Relaxed structures from a DFT study of CuAl2 (I4/mcm)

They can include metastable forms and reference structures, such as a clean host or a free molecule. Learned potentials proposed many of the starting structures, and made any amorphous part.

A crystal (CuAl2), relaxed in rev-vdW-DF2:
{"group": "I4/mcm", "cell": {"a": 6.041, "c": 4.875}, "sites": [["Al", "8h", 0.1584, 0.3416, 0.5], ["Cu", "4a", 0, 0, 0.25]]}

A crystal (CuAl2), relaxed in r2SCAN+rVV10:
{"group": "I4/mcm", "cell": {"a": 5.988, "c": 4.793}, "sites": [["Al", "8h", 0.1593, 0.3407, 0.5], ["Cu", "4a", 0, 0, 0.25]]}

A crystal (CuAl2), relaxed in optB88-vdW:
{"group": "I4/mcm", "cell": {"a": 6.057, "c": 4.899}, "sites": [["Al", "8h", 0.1581, 0.3419, 0.5], ["Cu", "4a", 0, 0, 0.25]]}

A crystal (CuAl2), relaxed in RPBE:
{"group": "I4/mcm", "cell": {"a": 6.104, "c": 4.918}, "sites": [["Al", "8h", 0.1583, 0.3417, 0.5], ["Cu", "4a", 0, 0, 0.25]]}
